Relaxed structures from a DFT study of Si on Mo's site at the 1/2⟨111⟩ screw dislocation in Mo (Im-3m)

They can include metastable forms and reference structures, such as a clean host or a free molecule. Learned potentials proposed many of the starting structures, and made any amorphous part.

The defect in the dipole's cell (Mo692Si), relaxed in PBEsol with the first 510 atoms held:
693
Lattice="26.8772 -24.396 1.3538 26.8772 24.396 -1.3538 0 0 8.1315" pbc="T T T"
Mo 27.551 21.079 -1.038
Mo 37.763 12.198 -0.619
Mo 18.612 9.994 -0.378
Mo 33.944 9.976 -0.445
Mo 33.944 14.419 -0.445
Mo 18.619 5.584 -0.28
Mo 22.465 7.778 -0.258
Mo 30.125 7.75 -0.296
Mo 26.304 9.98 -0.275
Mo 22.466 12.197 -0.3
Mo 30.128 12.197 -0.337
Mo 26.304 14.414 -0.275
Mo 22.464 16.616 -0.258
Mo 30.125 16.645 -0.294
Mo 30.104 3.303 -0.164
Mo 26.291 5.543 -0.197
Mo 26.291 18.851 -0.195
Mo 30.104 21.093 -0.162
Mo 18.591 1.157 -0.052
Mo 9.552 3.385 -0.087
Mo 22.445 3.35 -0.132
Mo 26.25 1.105 -0.048
Mo 26.25 23.29 -0.046
Mo 9.573 7.785 0.066
Mo 18.54 -3.298 0.217
Mo 14.756 -1.093 0.219
Mo 40.31 7.77 0.152
Mo 13.46 5.582 0.335
Mo 13.452 9.99 0.295
Mo 36.489 9.981 0.348
Mo 36.489 14.414 0.348
Mo 4.481 -1.073 0.375
Mo 50.574 -1.123 0.409
Mo 14.707 -5.544 0.492
Mo 8.275 1.167 0.533
Mo 17.328 7.789 0.514
Mo 32.672 7.75 0.537
Mo 32.672 12.197 0.495
Mo 32.671 16.646 0.538
Mo 4.43 3.369 0.609
Mo 21.183 9.991 0.593
Mo 28.854 9.975 0.601
Mo 25.027 12.197 0.622
Mo 21.183 14.403 0.593
Mo 28.854 14.42 0.602
Mo 10.887 -7.77 0.749
Mo 13.476 1.164 0.683
Mo 17.332 3.379 0.684
Mo 28.844 5.531 0.683
Mo 46.68 5.524 0.719
Mo 21.181 5.573 0.682
Mo 25.023 7.767 0.661
Mo 25.022 16.627 0.661
Mo 28.843 18.864 0.685
Mo 10.882 -3.336 0.824
Mo 28.804 1.088 0.845
Mo 24.998 3.333 0.777
Mo 8.274 5.585 0.841
Mo 24.997 21.062 0.779
Mo 24.946 -1.106 0.948
Mo 21.143 1.14 0.86
Mo 42.856 7.758 0.922
Mo 7.066 -5.528 0.996
Mo 17.288 -1.068 1.019
Mo 24.905 -18.852 1.096
Mo 24.905 -5.544 1.097
Mo 21.092 -3.304 1.065
Mo 12.16 3.405 1.129
Mo 12.16 7.783 1.13
Mo 39.037 9.986 1.128
Mo 32.578 -18.811 1.182
Mo 21.071 -16.646 1.194
Mo 28.732 -16.617 1.158
Mo 24.893 -14.415 1.175
Mo 21.069 -12.198 1.237
Mo 28.731 -12.198 1.2
Mo 24.893 -9.98 1.175
Mo 21.071 -7.75 1.196
Mo 28.732 -7.779 1.159
Mo 7.031 -1.067 1.238
Mo 17.253 -14.42 1.345
Mo 32.585 -14.402 1.279
Mo 17.252 -9.977 1.346
Mo 17.254 -5.528 1.26
Mo 35.217 7.758 1.334
Mo 16.033 9.992 1.327
Mo 35.216 12.198 1.302
Mo 35.217 16.638 1.335
Mo 13.438 -3.337 1.432
Mo 3.176 1.141 1.397
Mo 49.269 1.088 1.41
Mo 16.046 5.584 1.418
Mo 31.4 9.973 1.448
Mo 31.4 14.422 1.449
Mo 13.434 -12.198 1.52
Mo 13.433 -7.771 1.506
Mo 31.394 5.524 1.536
Mo 19.9 7.787 1.502
Mo 23.747 9.985 1.53
Mo 19.897 12.197 1.456
Mo 27.58 12.197 1.513
Mo 23.747 14.409 1.53
Mo 31.394 18.871 1.538
Mo 10.846 1.166 1.581
Mo 6.988 3.379 1.576
Mo 19.891 3.368 1.649
Mo 23.737 5.558 1.61
Mo 27.576 7.757 1.552
Mo 27.576 16.637 1.553
Mo 23.736 18.836 1.611
Mo 16.045 1.166 1.726
Mo 27.551 3.316 1.671
Mo 27.551 21.079 1.672
Mo 27.5 -23.273 1.845
Mo 9.613 -5.544 1.763
Mo 27.5 -1.123 1.845
Mo 23.697 1.122 1.766
Mo 23.645 -21.079 1.938
Mo 23.645 -3.317 1.94
Mo 19.838 -1.074 1.882
Mo 10.861 5.582 1.923
Mo 41.585 9.981 1.909
Mo 27.46 -18.837 2
Mo 27.46 -5.559 2.001
Mo 5.78 -3.297 2.04
Mo 9.564 -1.092 2.039
Mo 23.621 -16.638 2.058
Mo 31.297 -16.608 2.109
Mo 27.449 -14.409 2.081
Mo 23.616 -12.198 2.098
Mo 27.449 -9.986 2.081
Mo 23.62 -7.758 2.059
Mo 19.802 -5.525 2.075
Mo 15.989 -3.308 2.129
Mo 37.763 7.77 2.105
Mo 37.763 12.198 2.091
Mo 19.796 -14.423 2.162
Mo 31.3 -12.198 2.155
Mo 19.796 -9.974 2.163
Mo 1.927 -1.089 2.201
Mo 14.747 7.785 2.193
Mo 35.164 -14.403 2.285
Mo 15.981 -12.198 2.309
Mo 15.98 -7.759 2.277
Mo 51.823 1.105 2.303
Mo 5.729 1.157 2.31
Mo 14.768 3.384 2.347
Mo 18.612 9.994 2.332
Mo 33.944 9.976 2.265
Mo 33.944 14.419 2.266
Mo 47.969 3.303 2.419
Mo 18.619 5.584 2.431
Mo 30.125 7.75 2.415
Mo 26.304 9.98 2.436
Mo 22.466 12.197 2.411
Mo 30.128 12.197 2.373
Mo 26.304 14.414 2.436
Mo 30.125 16.645 2.417
Mo 12.16 -9.986 2.483
Mo 12.16 -5.555 2.483
Mo 12.159 -1.109 2.486
Mo 30.104 3.303 2.546
Mo 26.291 5.543 2.514
Mo 22.465 7.778 2.452
Mo 22.464 16.616 2.452
Mo 26.291 18.851 2.515
Mo 30.104 21.093 2.549
Mo 9.552 3.385 2.624
Mo 22.445 3.35 2.579
Mo 26.25 1.105 2.663
Mo 18.591 1.157 2.659
Mo 26.25 23.29 2.665
Mo 26.199 -21.062 2.832
Mo 8.331 -3.307 2.838
Mo 26.198 -3.333 2.834
Mo 22.392 -1.089 2.766
Mo 9.573 7.785 2.777
Mo 22.353 -18.865 2.926
Mo 30.016 -18.822 2.929
Mo 26.174 -16.628 2.949
Mo 26.174 -7.768 2.95
Mo 22.352 -5.531 2.928
Mo 18.54 -3.298 2.928
Mo 14.756 -1.093 2.93
Mo 40.31 7.77 2.862
Mo 22.342 -14.42 3.009
Mo 30.013 -14.404 3.018
Mo 26.17 -12.198 2.989
Mo 22.342 -9.975 3.01
Mo 30.013 -9.992 3.018
Mo 13.46 5.582 3.046
Mo 13.452 9.99 3.005
Mo 18.525 -16.647 3.072
Mo 33.869 -16.606 3.099
Mo 18.525 -12.198 3.116
Mo 18.525 -7.75 3.074
Mo 4.481 -1.073 3.086
Mo 50.574 -1.123 3.12
Mo 36.489 9.981 3.058
Mo 36.489 14.414 3.059
Mo 14.707 -5.544 3.203
Mo 8.275 1.167 3.243
Mo 17.328 7.789 3.224
Mo 32.672 7.75 3.247
Mo 32.672 12.197 3.205
Mo 32.671 16.646 3.249
Mo 37.745 -14.406 3.317
Mo 14.708 -9.982 3.263
Mo 4.43 3.369 3.32
Mo 21.183 9.991 3.303
Mo 28.854 9.975 3.312
Mo 25.027 12.197 3.332
Mo 21.183 14.403 3.303
Mo 28.854 14.42 3.313
Mo 13.476 1.164 3.394
Mo 17.332 3.379 3.394
Mo 28.844 5.531 3.393
Mo 46.68 5.524 3.429
Mo 21.181 5.573 3.393
Mo 25.023 7.767 3.371
Mo 25.022 16.627 3.372
Mo 28.844 18.864 3.396
Mo 10.887 -7.77 3.459
Mo 10.882 -3.336 3.535
Mo 24.998 3.333 3.488
Mo 24.997 21.062 3.489
Mo 21.143 1.14 3.571
Mo 28.804 1.088 3.556
Mo 8.274 5.585 3.552
Mo 42.856 7.758 3.633
Mo 28.753 -21.045 3.743
Mo 7.066 -5.528 3.707
Mo 17.288 -1.068 3.73
Mo 24.946 -1.106 3.658
Mo 24.905 -18.852 3.806
Mo 24.905 -5.544 3.808
Mo 21.092 -3.304 3.775
Mo 12.16 3.405 3.839
Mo 12.16 7.783 3.84
Mo 39.037 9.986 3.839
Mo 32.578 -18.811 3.893
Mo 21.071 -16.646 3.905
Mo 28.732 -16.617 3.869
Mo 24.893 -14.415 3.885
Mo 21.069 -12.198 3.948
Mo 28.731 -12.198 3.911
Mo 24.893 -9.98 3.886
Mo 21.071 -7.75 3.906
Mo 28.732 -7.779 3.869
Mo 7.031 -1.067 3.949
Mo 32.585 -14.402 3.989
Mo 17.254 -5.528 3.97
Mo 35.217 7.758 4.045
Mo 16.033 9.992 4.037
Mo 35.216 12.198 4.013
Mo 35.217 16.638 4.045
Mo 17.253 -14.42 4.055
Mo 17.253 -9.977 4.056
Mo 13.438 -3.337 4.143
Mo 3.176 1.141 4.108
Mo 49.269 1.088 4.12
Mo 16.046 5.584 4.129
Mo 13.434 -12.198 4.23
Mo 13.433 -7.771 4.217
Mo 31.394 5.524 4.246
Mo 19.9 7.787 4.213
Mo 23.747 9.985 4.24
Mo 31.4 9.973 4.158
Mo 19.897 12.197 4.166
Mo 27.58 12.197 4.223
Mo 23.747 14.409 4.24
Mo 31.4 14.422 4.159
Mo 31.394 18.871 4.248
Mo 10.846 1.166 4.292
Mo 6.988 3.379 4.286
Mo 23.737 5.558 4.321
Mo 27.576 7.757 4.262
Mo 27.576 16.637 4.264
Mo 23.736 18.836 4.321
Mo 16.045 1.166 4.437
Mo 27.551 3.316 4.381
Mo 19.891 3.368 4.359
Mo 27.551 21.079 4.383
Mo 9.613 -5.544 4.473
Mo 23.697 1.122 4.476
Mo 27.5 -23.273 4.556
Mo 23.645 -21.079 4.649
Mo 19.838 -1.074 4.593
Mo 27.5 -1.123 4.556
Mo 10.861 5.582 4.634
Mo 41.585 9.981 4.619
Mo 27.46 -18.837 4.71
Mo 27.46 -5.559 4.711
Mo 23.645 -3.317 4.651
Mo 9.564 -1.092 4.749
Mo 23.621 -16.638 4.768
Mo 31.297 -16.608 4.82
Mo 27.449 -14.409 4.792
Mo 23.616 -12.198 4.809
Mo 27.449 -9.986 4.792
Mo 23.62 -7.758 4.77
Mo 19.802 -5.525 4.785
Mo 5.78 -3.298 4.751
Mo 15.989 -3.308 4.839
Mo 37.763 7.77 4.815
Mo 37.763 12.198 4.802
Mo 19.796 -14.423 4.873
Mo 31.3 -12.198 4.865
Mo 19.796 -9.974 4.874
Mo 1.927 -1.089 4.911
Mo 14.747 7.785 4.903
Mo 35.164 -14.403 4.996
Mo 15.981 -12.198 5.019
Mo 15.98 -7.759 4.987
Mo 51.823 1.105 5.013
Mo 5.729 1.157 5.021
Mo 18.612 9.994 5.043
Mo 33.944 9.976 4.976
Mo 33.944 14.419 4.976
Mo 47.969 3.303 5.129
Mo 14.768 3.384 5.058
Mo 18.619 5.584 5.141
Mo 30.125 7.75 5.125
Mo 26.304 9.98 5.146
Mo 22.466 12.197 5.121
Mo 30.128 12.197 5.084
Mo 26.304 14.414 5.146
Mo 30.125 16.645 5.127
Mo 12.16 -9.986 5.193
Mo 12.16 -5.555 5.193
Mo 12.159 -1.109 5.196
Mo 26.291 5.543 5.224
Mo 22.465 7.778 5.163
Mo 22.464 16.616 5.163
Mo 26.291 18.851 5.226
Mo 30.104 3.303 5.257
Mo 9.552 3.385 5.334
Mo 22.445 3.35 5.289
Mo 30.104 21.093 5.259
Mo 26.25 1.105 5.373
Mo 18.591 1.157 5.369
Mo 26.25 23.29 5.375
Mo 26.199 -21.062 5.543
Mo 8.331 -3.307 5.549
Mo 26.198 -3.333 5.544
Mo 22.392 -1.089 5.476
Mo 9.573 7.785 5.487
Mo 22.353 -18.865 5.636
Mo 30.016 -18.822 5.64
Mo 22.352 -5.531 5.639
Mo 18.54 -3.298 5.638
Mo 14.756 -1.093 5.64
Mo 40.31 7.77 5.573
Mo 26.174 -16.628 5.66
Mo 22.342 -14.42 5.719
Mo 30.013 -14.404 5.729
Mo 26.17 -12.198 5.7
Mo 22.342 -9.975 5.72
Mo 30.013 -9.992 5.729
Mo 26.174 -7.768 5.661
Mo 13.452 9.99 5.716
Mo 18.525 -16.647 5.783
Mo 33.869 -16.606 5.809
Mo 18.525 -12.198 5.827
Mo 18.525 -7.75 5.785
Mo 4.481 -1.073 5.796
Mo 50.574 -1.123 5.83
Mo 13.46 5.582 5.756
Mo 36.489 9.981 5.769
Mo 36.489 14.414 5.769
Mo 14.707 -5.544 5.913
Mo 17.328 7.789 5.935
Mo 32.672 12.197 5.916
Mo 37.745 -14.406 6.027
Mo 14.708 -9.982 5.973
Mo 8.275 1.167 5.954
Mo 4.43 3.369 6.03
Mo 32.672 7.75 5.958
Mo 21.183 9.991 6.014
Mo 28.854 9.975 6.022
Mo 25.027 12.197 6.043
Mo 21.183 14.403 6.014
Mo 28.854 14.42 6.024
Mo 32.671 16.646 5.96
Mo 13.476 1.164 6.105
Mo 17.332 3.379 6.105
Mo 28.844 5.531 6.104
Mo 46.68 5.524 6.14
Mo 21.181 5.573 6.103
Mo 25.023 7.767 6.082
Mo 25.022 16.627 6.083
Mo 28.844 18.864 6.107
Mo 10.887 -7.77 6.17
Mo 10.882 -3.336 6.245
Mo 24.998 3.333 6.198
Mo 24.997 21.062 6.2
Mo 21.143 1.14 6.281
Mo 28.804 1.088 6.266
Mo 8.274 5.585 6.262
Mo 42.856 7.758 6.343
Mo 7.066 -5.528 6.417
Mo 17.288 -1.068 6.44
Mo 24.946 -1.106 6.369
Mo 28.753 -21.045 6.454
Mo 24.905 -18.852 6.517
Mo 24.905 -5.544 6.518
Mo 21.092 -3.304 6.486
Mo 39.037 9.986 6.549
Mo 32.578 -18.811 6.603
Mo 21.071 -16.646 6.615
Mo 28.732 -16.617 6.579
Mo 24.893 -14.415 6.596
Mo 28.731 -12.198 6.621
Mo 24.893 -9.98 6.596
Mo 21.071 -7.75 6.617
Mo 28.732 -7.779 6.58
Mo 12.16 3.405 6.55
Mo 12.16 7.783 6.551
Mo 32.585 -14.402 6.7
Mo 21.069 -12.198 6.658
Mo 17.254 -5.528 6.681
Mo 7.031 -1.067 6.659
Mo 16.033 9.992 6.748
Mo 35.216 12.198 6.724
Mo 17.253 -14.42 6.766
Mo 17.253 -9.977 6.767
Mo 3.176 1.141 6.819
Mo 49.269 1.088 6.83
Mo 16.046 5.584 6.839
Mo 35.217 7.758 6.756
Mo 35.217 16.638 6.756
Mo 13.434 -12.198 6.941
Mo 13.433 -7.771 6.927
Mo 13.438 -3.337 6.854
Mo 19.9 7.787 6.924
Mo 31.4 9.973 6.869
Mo 19.897 12.197 6.877
Mo 27.58 12.197 6.934
Mo 31.4 14.422 6.87
Mo 10.846 1.166 7.003
Mo 6.988 3.379 6.997
Mo 31.394 5.524 6.957
Mo 23.737 5.558 7.032
Mo 27.576 7.757 6.973
Mo 23.747 9.985 6.951
Mo 23.747 14.409 6.951
Mo 27.576 16.637 6.974
Mo 23.736 18.836 7.032
Mo 31.394 18.871 6.959
Mo 16.045 1.166 7.148
Mo 27.551 3.316 7.092
Mo 19.891 3.368 7.07
Mo 9.613 -5.544 7.184
Mo 23.697 1.122 7.187
Mo 27.5 -23.273 7.266
Mo 19.838 -1.074 7.304
Mo 27.5 -1.123 7.266
Mo 10.861 5.582 7.345
Mo 41.585 9.981 7.329
Mo 23.645 -21.079 7.359
Mo 27.46 -18.837 7.421
Mo 27.46 -5.559 7.421
Mo 23.645 -3.317 7.361
Mo 23.621 -16.638 7.479
Mo 31.297 -16.608 7.53
Mo 27.449 -14.409 7.502
Mo 23.616 -12.198 7.519
Mo 27.449 -9.986 7.502
Mo 23.62 -7.758 7.48
Mo 19.802 -5.525 7.496
Mo 5.78 -3.297 7.462
Mo 15.989 -3.308 7.55
Mo 9.564 -1.092 7.46
Mo 37.763 7.77 7.526
Mo 19.796 -14.423 7.583
Mo 31.3 -12.198 7.575
Mo 19.796 -9.974 7.584
Mo 1.927 -1.089 7.622
Mo 14.747 7.785 7.614
Mo 35.164 -14.403 7.705
Mo 15.981 -12.198 7.729
Mo 15.98 -7.759 7.698
Mo 51.823 1.105 7.724
Mo 5.729 1.157 7.732
Mo 47.969 3.303 7.84
Mo 14.768 3.384 7.769
Mo 12.16 -9.986 7.904
Mo 12.16 -5.555 7.904
Mo 12.159 -1.109 7.907
Mo 22.392 -1.089 8.187
Mo 26.199 -21.062 8.253
Mo 22.353 -18.865 8.346
Mo 22.352 -5.531 8.349
Mo 8.33 -3.307 8.26
Mo 26.198 -3.333 8.254
Mo 30.016 -18.822 8.35
Mo 26.174 -16.628 8.37
Mo 22.342 -14.42 8.429
Mo 30.013 -14.404 8.439
Mo 26.17 -12.198 8.41
Mo 22.342 -9.975 8.43
Mo 30.013 -9.992 8.439
Mo 26.174 -7.768 8.371
Mo 18.525 -16.647 8.493
Mo 33.869 -16.606 8.519
Mo 18.525 -12.198 8.537
Mo 18.525 -7.75 8.495
Mo 37.745 -14.406 8.737
Mo 14.708 -9.982 8.684
Mo 28.753 -21.045 9.164
Mo 14.742 12.197 -0.548
Mo 18.611 14.403 -0.377
Mo 44.131 5.526 -0.094
Mo 40.311 3.334 0.08
Mo 33.878 -3.381 0.203
Mo 37.776 -1.23 0.154
Mo 46.756 -3.369 0.302
Mo 42.904 -1.161 0.392
Mo 36.49 5.543 0.405
Mo 46.71 1.071 0.531
Mo 17.321 12.198 0.467
Mo 37.744 -9.992 0.606
Mo 37.752 -5.613 0.568
Mo 36.459 1.073 0.662
Mo 32.658 3.296 0.679
Mo 21.178 18.823 0.687
Mo 41.625 -7.788 0.839
Mo 42.866 3.306 0.776
Mo 32.617 -1.159 0.937
Mo 41.645 -3.384 1.018
Mo 28.756 -3.349 1.028
Mo 45.49 -5.583 1.081
Mo 39.03 1.104 1.126
Mo 39.036 5.556 1.127
Mo 32.584 -5.583 1.171
Mo 36.507 -3.39 1.207
Mo 49.32 -3.35 1.226
Mo 32.584 -9.994 1.277
Mo 45.46 -1.159 1.313
Mo 16.033 14.405 1.329
Mo 36.455 -12.199 1.449
Mo 36.45 -7.791 1.417
Mo 35.21 3.305 1.474
Mo 19.897 16.61 1.506
Mo 41.628 1.105 1.588
Mo 45.416 3.296 1.575
Mo 40.329 -9.992 1.65
Mo 40.338 -5.571 1.692
Mo 31.363 1.071 1.721
Mo 44.202 -7.788 1.872
Mo 35.173 -1.171 1.858
Mo 41.583 5.544 1.85
Mo 31.315 -3.368 1.952
Mo 31.299 -7.786 2.107
Mo 44.194 -3.376 2.054
Mo 40.382 -1.115 2.133
Mo 35.164 -5.58 2.179
Mo 48.017 -1.143 2.219
Mo 37.759 3.334 2.17
Mo 14.742 12.196 2.16
Mo 35.161 -9.995 2.285
Mo 33.944 5.526 2.349
Mo 18.614 14.401 2.332
Mo 44.163 1.068 2.385
Mo 39.037 -12.198 2.483
Mo 39.041 -7.785 2.484
Mo 39.056 -3.392 2.479
Mo 33.917 1.065 2.575
Mo 44.131 5.527 2.617
Mo 30.058 -1.14 2.743
Mo 42.924 -5.584 2.788
Mo 40.316 3.343 2.791
Mo 30.019 -5.573 2.923
Mo 33.893 -3.379 2.897
Mo 37.731 -1.147 2.863
Mo 46.76 -3.367 3.015
Mo 33.876 -12.196 3.142
Mo 33.873 -7.787 3.089
Mo 42.924 -1.16 3.111
Mo 36.49 5.544 3.114
Mo 46.713 1.071 3.243
Mo 17.321 12.199 3.179
Mo 37.744 -9.988 3.314
Mo 37.743 -5.577 3.271
Mo 36.447 1.092 3.375
Mo 32.657 3.296 3.39
Mo 21.177 18.822 3.398
Mo 41.617 -7.775 3.545
Mo 42.865 3.309 3.491
Mo 32.616 -1.161 3.648
Mo 41.633 -3.374 3.729
Mo 28.756 -3.35 3.739
Mo 45.486 -5.579 3.791
Mo 39.037 1.129 3.837
Mo 39.037 5.553 3.839
Mo 32.587 -5.578 3.882
Mo 36.441 -3.374 3.945
Mo 49.317 -3.35 3.936
Mo 32.582 -9.995 3.989
Mo 45.458 -1.162 4.026
Mo 16.036 14.401 4.036
Mo 36.456 -7.775 4.129
Mo 36.455 -12.2 4.161
Mo 35.208 3.309 4.184
Mo 19.897 16.609 4.215
Mo 41.627 1.092 4.299
Mo 45.416 3.296 4.286
Mo 40.33 -9.987 4.36
Mo 40.331 -5.577 4.404
Mo 31.361 1.071 4.432
Mo 44.2 -7.787 4.585
Mo 35.15 -1.159 4.562
Mo 41.584 5.544 4.562
Mo 31.313 -3.367 4.66
Mo 31.299 -7.785 4.815
Mo 44.18 -3.379 4.777
Mo 40.341 -1.149 4.804
Mo 35.149 -5.583 4.886
Mo 48.016 -1.141 4.932
Mo 37.758 3.344 4.885
Mo 14.742 12.197 4.872
Mo 35.163 -9.991 4.993
Mo 18.612 14.402 5.044
Mo 44.157 1.064 5.099
Mo 33.943 5.527 5.059
Mo 39.037 -12.198 5.192
Mo 39.033 -7.785 5.189
Mo 39.019 -3.392 5.199
Mo 33.912 1.069 5.289
Mo 44.13 5.526 5.328
Mo 42.91 -5.58 5.495
Mo 30.058 -1.141 5.455
Mo 37.691 -1.112 5.534
Mo 40.315 3.334 5.505
Mo 30.019 -5.572 5.634
Mo 33.88 -3.376 5.619
Mo 46.758 -3.369 5.722
Mo 33.871 -7.788 5.802
Mo 42.901 -1.172 5.815
Mo 36.49 5.544 5.826
Mo 33.876 -12.197 5.854
Mo 17.323 12.196 5.889
Mo 37.744 -9.992 6.025
Mo 37.736 -5.572 5.983
Mo 46.71 1.071 5.953
Mo 36.447 1.106 6.086
Mo 32.657 3.297 6.1
Mo 21.177 18.823 6.108
Mo 42.864 3.304 6.201
Mo 41.623 -7.791 6.257
Mo 28.754 -3.349 6.449
Mo 32.614 -1.158 6.361
Mo 45.488 -5.584 6.502
Mo 41.565 -3.39 6.466
Mo 39.044 1.105 6.547
Mo 32.583 -5.582 6.593
Mo 49.317 -3.35 6.647
Mo 39.037 5.556 6.55
Mo 32.585 -9.993 6.698
Mo 36.428 -3.385 6.654
Mo 45.456 -1.16 6.737
Mo 16.032 14.406 6.749
Mo 36.449 -7.788 6.835
Mo 36.455 -12.199 6.87
Mo 35.208 3.306 6.899
Mo 19.898 16.609 6.926
Mo 41.616 1.072 7.012
Mo 45.415 3.296 6.996
Mo 40.33 -9.993 7.069
Mo 40.321 -5.614 7.106
Mo 31.364 1.072 7.144
Mo 44.201 -7.788 7.291
Mo 35.17 -1.16 7.281
Mo 41.583 5.543 7.272
Mo 31.317 -3.368 7.372
Mo 31.298 -7.786 7.526
Mo 44.195 -3.382 7.47
Mo 40.295 -1.23 7.514
Mo 35.151 -5.588 7.601
Mo 48.016 -1.142 7.641
Mo 37.763 3.335 7.596
Mo 35.164 -9.99 7.704
Mo 44.155 1.064 7.805
Mo 33.943 5.526 7.77
Mo 39.037 -12.199 7.903
Mo 39.037 -7.805 7.903
Si 39.038 -3.513 7.907
Mo 33.919 1.064 8.001
Mo 42.921 -5.588 8.204
Mo 30.059 -1.141 8.166
Mo 30.019 -5.572 8.345
Mo 33.873 -7.788 8.514
Mo 33.874 -12.2 8.564
